Relaxed crystal structures

Sn2IF3 (Cmcm), relaxed in HSE06:
{"group": "Cmcm", "cell": {"a": 4.33, "b": 14.202, "c": 9.205}, "sites": [["Sn", "8f", 0, 0.1417, 0.0406], ["I", "4c", 0, 0.4986, 0.25], ["F", "4c", 0, 0.206, 0.25], ["F", "8f", 0, 0.2901, 0.5376]]}

RbSnF3 (P63mc), relaxed in HSE06:
{"group": "P6_3mc", "cell": {"a": 6.681, "c": 7.542}, "sites": [["Rb", "2a", 0, 0, 0], ["Sn", "2b", "1/3", "2/3", 0.1157], ["F", "6c", 0.1858, 0.8142, 0.2613]]}

Sn2IF3 (P-3m1), relaxed in HSE06:
{"group": "P-3m1", "cell": {"a": 5.671, "c": 5.916}, "sites": [["Sn", "2d", "1/3", "2/3", 0.2703], ["I", "1a", 0, 0, 0], ["F", "3f", 0.5, 0, 0.5]]}

Sn2BrF3 (P-3m1), relaxed in HSE06:
{"group": "P-3m1", "cell": {"a": 5.563, "c": 5.431}, "sites": [["Sn", "2d", "1/3", "2/3", 0.2465], ["Br", "1a", 0, 0, 0], ["F", "3f", 0.5, 0, 0.5]]}

YSn2IF6 (R-3m), relaxed in HSE06:
{"group": "R-3m", "cell": {"a": 5.859, "c": 24.394}, "sites": [["Y", "3a", 0, 0, 0], ["I", "3b", 0, 0, 0.5], ["Sn", "6c", 0, 0, 0.2254], ["F", "18h", 0.827, 0.173, 0.0525]]}

RbSn2IF4 (C2/m), relaxed in HSE06:
{"group": "C2/m", "cell": {"a": 6.284, "b": 6.316, "c": 10.114, "beta": 85.03}, "sites": [["Rb", "2a", 0, 0, 0], ["I", "2c", 0, 0, 0.5], ["Sn", "4i", 0.4094, 0, 0.2936], ["F", "8j", 0.2662, 0.2171, 0.1794]]}

RbSn2IF4 (Amm2), relaxed in HSE06:
{"group": "Amm2", "cell": {"a": 10.117, "b": 6.344, "c": 6.282}, "sites": [["Rb", "2a", 0, 0, 0], ["I", "2b", 0.5, 0, 0.0692], ["Sn", "4c", 0.2923, 0, 0.4469], ["F", "8f", 0.179, 0.217, 0.2885]]}

RbSnClF2 (Cmc21), relaxed in HSE06:
{"group": "Cmc2_1", "cell": {"a": 6.083, "b": 14.582, "c": 6.469}, "sites": [["Rb", "4a", 0, 0.3947, 0.25], ["Sn", "4a", 0, 0.1055, 0.2101], ["Cl", "4a", 0, 0.2178, 0.903], ["F", "8b", 0.2321, 0.0295, 0.0637]]}

Rb2Sn2BrF5 (Cm), relaxed in HSE06:
{"group": "Cm", "cell": {"a": 14.202, "b": 6.081, "c": 6.357, "beta": 100.1}, "sites": [["Rb", "2a", 0.1096, 0.5, 0.776], ["Rb", "2a", 0.8821, 0.5, 0.1985], ["Sn", "2a", 0.0999, 0, 0.2113], ["Sn", "2a", 0.8944, 0, 0.6956], ["Br", "2a", 0.7443, 0, 0.3237], ["F", "2a", 0.1844, 0, -0.0171], ["F", "4b", 0.0123, 0.2241, 0.0262], ["F", "4b", 0.962, 0.2317, 0.5496]]}

Rb2Sn2IF5 (Cm), relaxed in HSE06:
{"group": "Cm", "cell": {"a": 14.387, "b": 6.127, "c": 6.486, "beta": 98.31}, "sites": [["Rb", "2a", 0.104, 0.5, 0.776], ["Rb", "2a", 0.8831, 0.5, 0.2235], ["Sn", "2a", 0.0926, 0, 0.2038], ["Sn", "2a", 0.9, 0, 0.7274], ["I", "2a", 0.733, 0, 0.3176], ["F", "2a", 0.1779, 0, 0.9809], ["F", "4b", 0.0039, 0.217, 0.0159], ["F", "4b", 0.9618, 0.2291, 0.567]]}
